Relaxed structures: amorphous B42N37H21 at 2.910 g/cm³

A learned potential made each cell by melting and quenching, and DFT then relaxed it at 0 K.

A cell of the glass, at a fixed density (B49H24N43), relaxed in r2SCAN+rVV10:
116
Lattice="8.7055 0 0 0 8.7055 0 0 0 8.7055" pbc="T T T"
B 0.712 1.645 0.137
N 2.162 1.44 0.24
B 3.025 2.654 0.243
H 7.097 5.968 0.186
N 1.63 5.95 0.303
B 5.459 2.992 0.35
N 6.771 2.302 0.452
B 1.512 7.453 0.481
N 4.798 0.436 0.662
H 7.967 3.538 0.741
N 0.012 7.799 0.767
H 0.116 0.108 0.905
H 5.784 0.212 0.918
N 8.558 4.373 1.027
B 4.145 7.771 0.96
H 3.292 4.672 1.161
B 7.354 1.381 1.424
N 0.061 1.624 1.377
N 2.602 8.005 1.386
B 2.438 0.836 1.643
B 2.232 5.247 1.635
N 4.871 2.939 1.688
B 3.428 3.267 1.746
B 1.084 4.096 1.835
N 6.88 6.299 1.757
B 4.404 1.425 1.861
H 4.295 5.032 1.925
B 7.671 7.6 1.896
N 6.863 0.164 2.058
B 7.651 5.061 2.076
H 6.846 3.903 2.167
B 5.579 6.349 2.266
H 0.823 6.588 2.407
N 4.693 7.476 2.39
B 0.983 1.575 2.548
B 5.678 3.823 2.58
N 4.984 5.106 2.7
B 3.025 7.352 2.709
N 1.239 3.144 2.871
N 2.688 5.942 2.962
B 5.659 8.543 3.025
H 8.001 7.514 3.129
B 3.174 0.936 3.212
N 4.813 1.069 3.257
B 2.789 3.238 3.323
B 0.128 6.595 3.328
H 5.635 3.038 3.487
N 8.208 5.132 3.452
N 0.415 0.901 3.716
B 3.948 5.444 3.827
N 2.704 8.345 3.774
B 0.725 4.077 4.003
H 6.459 1.47 4.06
N 2.925 2.007 4.179
B 1.956 5.168 4.342
N 6.236 7.975 4.264
N 3.228 4.286 4.417
B 1.279 8.621 4.391
B 6.236 3.528 4.469
B 4.364 1.704 4.608
B 8.422 1.783 4.644
N 6.971 2.141 4.629
B 7.255 4.947 4.552
N 0.63 7.268 4.555
H 3.289 8.055 4.563
H 7.103 8.394 4.562
N 4.509 6.242 4.951
N 0.511 2.958 5.177
B 5.549 7.165 5.162
B 1.911 2.081 5.336
H 4.441 0.829 5.379
N 5.07 2.991 5.393
B 1.579 6.383 5.383
H 8.229 1.003 5.644
N 7.554 5.821 5.583
B 3.758 3.781 5.736
B 8.592 6.862 5.747
N 1.634 0.614 5.838
B 6.277 2.231 6.011
N 2.519 7.08 6.182
N 2.672 2.831 6.348
H 0.725 6.052 6.313
B 3.73 6.254 6.272
B 0.314 0.621 6.549
B 8.677 3.526 6.474
B 2.687 8.423 6.48
H 5.902 5.119 6.551
N 5.952 7.263 6.634
B 6.813 6.014 6.784
N 8.308 8.011 6.755
H 3.105 2.083 6.859
N 7.211 3.27 6.864
N 3.517 4.848 6.953
B 6.802 8.389 7.015
N 6.237 1.076 7.055
B 2.238 3.974 7.237
N 3.89 8.681 7.177
H 4.427 2.944 7.345
N 0.797 4.3 7.316
B 4.546 7.273 7.326
B 6.371 4.324 7.404
N 0.003 1.537 7.655
B 7.294 1.988 7.822
B 4.729 0.934 7.897
B 4.435 5.361 8.133
N 7.723 6.048 8.059
H 1.641 7.957 8.113
N 4.345 2.377 8.164
B 8.03 7.529 8.173
H 2.501 0.763 8.251
H 2.325 5.944 8.263
H 6.866 8.11 8.363
H 2.422 3.655 8.476
N 5.547 4.388 8.482
B 0.338 5.168 8.453
N 4.432 6.685 8.688

A cell of the glass, at a fixed density (B49H25N44), relaxed in r2SCAN+rVV10:
118
Lattice="8.743 0 0 0 8.743 0 0 0 8.743" pbc="T T T"
B 2.907 5.654 0.045
N 1.175 1.938 0.154
H 6.676 2.584 0.206
B 3.344 3.561 0.267
B 7.564 0.515 0.486
N 4.752 3.511 0.597
N 2.873 7.068 0.57
N 8.741 4.02 0.743
B 7.363 4.345 0.738
N 5.24 1.048 0.821
H 0.813 8.66 0.816
B 3.806 1.007 0.866
B 1.112 4.91 0.926
H 3.796 7.363 0.954
N 2.615 4.486 1.142
B 8.369 6.975 1.217
N 8.657 8.446 1.23
B 5.687 6.771 1.392
B 1.506 1.779 1.482
H 5.046 5.72 1.455
B 6.513 1.272 1.709
N 2.87 1.498 1.841
B 5.303 4.114 1.833
N 0.849 6.189 1.85
B 2.156 7.024 1.942
B 8.171 0.885 2.032
H 6.543 2.378 2.009
N 6.691 4.341 1.957
N 7.1 6.764 2.081
N 4.851 7.76 2.162
H 1.953 8.098 2.432
H 5.433 8.527 2.424
N 0.485 1.801 2.454
B 3.22 4.654 2.567
H 5.055 1.395 2.879
N 4.44 3.997 2.922
B 6.972 5.436 2.915
N 3.157 6.273 2.877
N 7.085 0.58 3.012
B 3.103 1.645 3.208
H 1.281 4.182 3.175
H 6.698 3.347 3.276
H 8.508 4.168 3.336
B 0.405 6.202 3.323
B 4.143 7.304 3.262
B 7.161 7.803 3.272
N 2.166 4.341 3.623
H 6.068 5.556 3.644
N 4.435 1.566 3.659
B 0.709 1.844 3.83
N 8.346 5.061 3.801
H 0.449 8.24 3.814
N 8.533 7.472 3.939
B 4.803 3.08 4.012
H 6.312 7.533 4.014
N 6.319 2.881 4.11
B 2.458 5.761 4.072
H 1.42 6.432 4.133
B 7.06 1.512 4.269
N 2.134 1.967 4.256
N 4.213 7.963 4.537
B 4.684 0.647 4.827
N 8.458 1.839 4.794
B 2.334 3.433 4.787
H 6.722 3.519 4.898
H 6.186 6.459 5.13
H 2.118 8.64 5.093
N 3.878 3.543 5.244
N 6.16 0.842 5.269
N 3.221 5.876 5.33
B 8.524 4.819 5.423
B 4.414 4.976 5.353
B 2.362 1.022 5.487
B 8.275 7.228 5.463
B 3.736 7.19 5.607
H 1.363 6.085 5.738
N 1.106 3.763 5.79
B 5.947 5.414 5.769
H 6.062 1.627 5.916
N 7.161 4.43 5.879
H 8.684 8.463 5.864
N 3.819 1.212 5.989
N 0.384 6.134 6.029
B 0.299 2.399 6.07
B 6.777 6.983 6.233
B 6.294 8.524 6.299
H 1.788 7.734 6.422
B 4.091 2.722 6.492
N 1.383 1.373 6.563
B 0.457 0.224 6.945
H 3.657 5.209 7.041
N 3.835 7.625 7.02
B 6.923 3.616 7.054
B 4.24 0.369 7.164
N 5.392 3.03 7.228
B 1.729 4.077 7.192
N 8.033 2.532 7.287
N 5.703 0.43 7.403
N 1.393 7.812 7.364
B 0.705 6.423 7.524
N 2.902 3.113 7.622
B 4.866 6.667 7.558
H 0.774 3.677 7.727
B 8.018 1.098 7.819
B 2.153 1.738 7.847
N 4.147 5.39 7.914
B 6.907 6.279 7.852
N 1.653 5.381 8.01
B 5.22 4.319 8.114
B 2.705 7.961 8.091
N 6.672 4.734 8.225
H 8.088 7.673 8.163
N 3.202 0.676 8.303
N 8.255 6.698 8.432
B 0.209 2.946 8.508
B 5.554 2.369 8.683
N 5.787 7.112 8.665
B 6.064 8.643 8.703

A cell of the glass, at a fixed density (B50H25N43), relaxed in r2SCAN+rVV10:
118
Lattice="8.7351 0 0 0 8.7351 0 0 0 8.7351" pbc="T T T"
N 5.291 0.535 0.013
H 6.856 2.662 0.127
B 5.786 6.812 0.118
N 0.363 0.59 0.537
B 1.672 1.285 0.484
B 3.844 2.178 0.503
H 2.163 7.621 0.492
N 4.414 6.635 0.65
B 7.2 7.23 0.667
N 3.09 0.832 0.777
N 0.279 3.215 0.778
H 8.411 2.405 0.895
B 8.175 4.487 0.938
H 2.583 3.429 1.031
B 5.418 3.891 1.152
B 0.31 6.879 1.223
B 1.986 5.617 1.257
N 1.75 7.199 1.308
B 5.61 1.045 1.415
B 1.579 2.924 1.421
N 4.819 2.502 1.515
N 0.387 5.439 1.63
H 4.788 7.956 1.582
B 8.289 0.512 1.81
H 4.677 4.604 1.817
N 6.759 4.333 1.86
B 4.259 5.866 1.926
N 6.957 1.302 2.002
N 7.945 7.704 1.987
B 3.341 0.311 2.213
N 2.954 5.341 2.298
N 4.837 8.71 2.285
H 7.108 3.523 2.392
B 1.708 1.84 2.6
B 2.208 7.881 2.572
H 1.586 3.17 2.679
B 4.257 2.59 2.943
B 6.441 5.4 2.934
N 0.491 1.075 3.041
N 5.258 6.334 3.006
N 3.091 1.533 3.138
H 3.812 3.654 3.126
H 8.688 3.948 3.13
B 0.171 5.122 3.129
B 6.83 2.013 3.22
H 2.71 7.125 3.373
B 7.761 7.336 3.494
B 5.185 7.875 3.475
B 2.673 5.707 3.615
B 1.116 8.538 3.584
N 7.635 5.828 3.677
N 5.49 2.422 3.908
H 6.723 0.324 3.99
B 8.37 1.891 3.972
N 1.282 5.387 4.143
N 6.529 8.077 4.102
H 7.643 3.763 4.223
H 2.695 3.644 4.359
B 5.093 5.54 4.362
B 3.057 0.887 4.499
N 0.216 7.772 4.469
N 3.682 5.66 4.637
H 3.43 7.556 4.639
H 1.92 0.38 4.674
B 5.739 3.841 4.692
N 4.06 8.374 4.715
N 0.673 2.87 4.926
B 1.555 4.139 4.967
N 7.202 3.849 5.144
B 7.411 5.409 5.246
B 0.826 6.465 5.227
N 7.863 1.245 5.318
H 1.298 2.146 5.281
H 6.852 1.188 5.425
B 4.879 2.171 5.39
B 3.255 3.525 5.549
N 6.099 6.128 5.534
B 6.502 7.597 5.525
N 3.309 1.935 5.576
B 8.503 8.605 5.667
B 8.17 2.757 5.791
N 4.772 3.623 5.875
B 3.106 5.812 5.98
N 2.035 6.867 5.987
H 5.526 1.454 6.071
N 8.495 5.855 6.055
H 7.608 7.757 6.107
B 4.341 8.368 6.187
N 2.292 4.426 6.263
N 5.665 8.126 6.622
B 1.995 8.009 6.723
N 0.668 8.63 6.84
B 5.438 6.429 6.878
N 4.081 6.096 7.016
B 3.062 1.747 7.075
H 6.251 2.985 7.124
N 8.323 2.686 7.246
N 3.304 8.733 7.174
H 1.142 1.226 7.281
B 4.926 3.496 7.422
H 8.225 1.705 7.488
B 8.528 5.753 7.495
B 1.691 4.514 7.653
H 0.974 5.618 7.689
H 7.311 0.288 7.832
N 1.74 1.908 7.797
N 3.97 2.537 7.882
B 7.149 3.288 7.901
B 0.834 3.146 7.994
B 6.209 8.514 7.985
N 7.588 4.761 8.219
B 0.082 8.423 8.185
B 6.281 5.374 8.35
B 3.693 5.834 8.364
B 3.938 0.18 8.519
N 5.233 4.404 8.509
N 8.413 7.036 8.533
N 2.496 5.188 8.676

A cell of the glass, at a fixed density (B49H24N43), relaxed in r2SCAN+rVV10:
116
Lattice="8.7055 0 0 0 8.7055 0 0 0 8.7055" pbc="T T T"
N 6.701 0.372 0.036
N 0.28 1.936 0.024
B 5.147 0.478 0.318
B 7.452 2.042 0.294
N 4.783 2.018 0.742
H 0.602 4.058 0.694
N 2.512 0.991 0.766
H 1.632 5.179 0.761
H 5.593 6.281 0.815
B 3.167 6.581 0.768
B 7.465 8.003 0.804
N 2.639 5.219 0.899
N 0.299 8.336 0.86
B 0.958 1.019 1.011
B 3.179 2.345 0.966
B 7.97 5.733 0.986
B 5.472 4.987 1.245
N 6.969 4.849 1.441
B 4.608 6.71 1.422
N 4.671 8.288 1.5
B 1.008 7.357 1.663
N 2.427 7.497 1.71
B 3.179 0.066 1.772
N 7.135 2.379 1.776
N 0.362 6.114 1.881
B 5.641 2.117 1.952
H 6.678 6.532 2.21
N 6.881 7.54 2.171
H 6.14 0.804 2.342
N 2.738 3.091 2.307
B 2.94 4.638 2.256
H 7.814 0.377 2.443
B 7.458 3.799 2.389
N 0.75 1.555 2.458
B 1.222 2.924 2.515
B 5.728 8.43 2.536
B 7.933 1.453 2.723
H 4.586 6.517 2.747
H 2.765 7.143 2.672
N 0.259 3.871 2.762
B 4.571 5.233 2.768
H 7.616 7.679 2.864
B 0.636 5.25 3.037
N 3.039 0.738 3.159
N 5.023 2.333 3.206
H 0.973 8.239 3.173
B 1.473 0.631 3.434
B 3.566 2.332 3.39
N 6.679 3.915 3.777
B 2.884 5.359 3.754
H 1.808 7.093 3.823
N 2.776 6.863 4.004
N 5.382 8.369 4.002
B 4.048 0.303 4.133
B 6.138 2.591 4.135
B 5.622 4.959 4.131
N 7.362 1.599 4.177
H 7.419 4.045 4.449
N 0.129 5.739 4.373
B 7.744 6.653 4.576
B 2.499 4.083 4.788
N 6.388 6.164 4.765
B 6.747 0.287 4.889
N 1.109 0.94 4.872
N 3.257 2.762 4.864
B 5.322 7.137 4.882
N 7.934 7.986 4.882
B 8.542 1.753 5.089
H 1.228 6.595 5.223
H 5.697 2.523 5.33
N 1.253 3.901 5.388
B 0.116 4.724 5.419
B 3.027 7.501 5.352
N 3.574 0.417 5.462
B 2.427 1.387 5.542
B 4.559 3.143 5.701
N 5.027 4.557 5.678
B 0.458 8.305 5.724
N 4.278 6.859 5.779
N 1.632 7.251 5.955
H 1.207 3.182 6.079
N 7.61 4.398 6.145
N 6.141 0.566 6.215
B 6.486 5.344 6.209
B 4.016 5.521 6.183
N 8.396 2.154 6.388
B 4.713 0.817 6.559
H 6.832 7.456 6.817
B 7.529 3.188 6.892
N 2.07 1.476 6.998
N 4.406 2.421 7.002
H 0.645 5.526 6.968
B 1.679 6.124 6.994
N 2.93 5.276 7.095
N 8.632 8.629 7.143
B 7.014 0.074 7.272
B 0.5 1.386 7.346
B 2.993 2.461 7.423
B 6.587 6.501 7.527
H 0.7 3.84 7.566
H 4.343 7.85 7.658
N 4.264 0.153 7.826
H 5.3 4.976 7.944
H 2.141 8.2 7.871
N 6.741 2.881 8.038
H 5.531 6.785 7.992
B 2.762 0.438 8.062
H 1.265 6.821 8.131
B 0.234 7.589 8.21
B 5.289 2.953 8.265
B 3.262 4.559 8.417
H 3.158 6.96 8.375
N 2.591 3.198 8.545
B 0.992 3.33 8.576
N 4.814 4.39 8.636
N 7.722 6.687 8.586

A cell of the glass, at a fixed density (B49H25N44), relaxed in r2SCAN+rVV10:
118
Lattice="8.743 0 0 0 8.743 0 0 0 8.743" pbc="T T T"
N 5.416 1.292 0.18
B 0.969 8.469 0.18
N 0.969 4.84 0.304
N 8.248 8.373 0.375
B 4.163 2.182 0.508
H 6.694 3.462 0.471
N 4.487 3.648 0.528
N 3.213 5.882 0.548
B 8.163 5.042 0.649
H 6.269 1.466 0.7
B 1.741 6.103 0.732
B 8.311 2.383 0.884
N 1.124 2.493 0.881
N 7.541 3.666 0.994
B 3.359 4.383 1.132
B 1.668 3.879 1.259
N 5.547 6.033 1.31
H 6.029 8.102 1.29
H 5.653 5.009 1.35
N 1.625 0.067 1.513
H 2.62 8.467 1.485
B 7.725 0.054 1.613
N 3.374 1.783 1.608
H 3.854 8.379 1.63
B 1.958 1.549 1.681
B 4.101 6.03 1.783
N 7.796 1.442 1.859
N 7.793 5.591 2.074
N 1.395 6.501 2.239
N 6.55 8.087 2.177
B 7.093 4.14 2.349
H 3.867 4.801 2.286
B 6.587 6.562 2.326
H 5.331 1.241 2.363
H 5.896 4.083 2.461
B 1.017 7.931 2.534
N 1.121 4.205 2.686
H 8.569 8.107 2.678
B 0.348 5.581 2.792
B 4.024 8.344 2.838
H 1.8 1.817 2.91
B 5.532 0.246 2.96
B 3.258 1.993 3.027
N 3.802 6.799 3.122
B 7.876 1.852 3.19
H 0.482 2.07 3.384
N 7.607 3.392 3.525
H 5.894 5.169 3.525
B 2.371 6.629 3.543
B 0.325 3.315 3.556
N 3.366 3.318 3.711
N 6.142 6.154 3.749
N 3.35 0.684 3.877
B 2.169 4.122 3.867
N 1.535 7.892 4.04
N 7.412 0.945 4.257
N 8.662 6.002 4.307
B 5.876 1.3 4.377
B 4.731 6.52 4.377
B 4.757 0.209 4.542
B 2.016 0.467 4.526
B 4.504 3.648 4.494
N 2.241 5.493 4.569
B 0.251 7.444 4.602
N 5.612 2.822 4.662
B 7.241 5.923 4.699
B 6.972 3.166 4.828
N 0.987 3.685 4.818
B 7.662 8.382 4.969
N 4.511 5.095 5.218
B 0.866 5.16 5.167
N 1.063 1.256 5.263
N 4.616 7.679 5.319
B 8.304 1.192 5.438
H 6.677 7.851 5.36
B 0.825 2.657 5.799
H 3.144 2.716 5.765
B 3.131 5.391 5.788
N 7.871 2.586 5.871
N 6.915 5.335 5.933
H 7.9 0.234 6.193
H 2.957 0.28 6.212
H 0.968 7.587 6.189
B 5.53 5.215 6.27
B 3.752 7.8 6.469
H 5.498 1.029 6.602
N 0.637 5.441 6.646
N 2.947 6.601 6.698
B 2.9 2.997 6.888
H 1.056 0.434 6.969
B 7.898 5.28 7.036
B 1.445 6.753 6.959
N 1.343 2.987 7.143
N 2.889 4.512 7.094
H 8.024 7.615 7.059
B 7.382 2.897 7.209
N 5.931 3.149 7.341
B 5.194 1.852 7.423
H 7.959 4.022 7.436
B 2.972 0.695 7.509
B 1.396 4.461 7.54
N 3.651 1.99 7.704
N 5.075 5.453 7.658
B 3.571 5.666 7.811
N 1.494 0.682 7.865
N 3.876 8.344 7.95
H 7.804 1.008 8.139
B 7.538 7.592 8.138
B 0.921 2.048 8.164
N 8.105 1.985 8.164
B 5.197 4.045 8.155
N 6.103 7.696 8.192
N 7.469 5.85 8.342
N 1.252 7.08 8.43
B 5.227 8.731 8.351
B 5.978 6.289 8.549
H 0.301 6.742 8.48
H 3.524 7.661 8.616
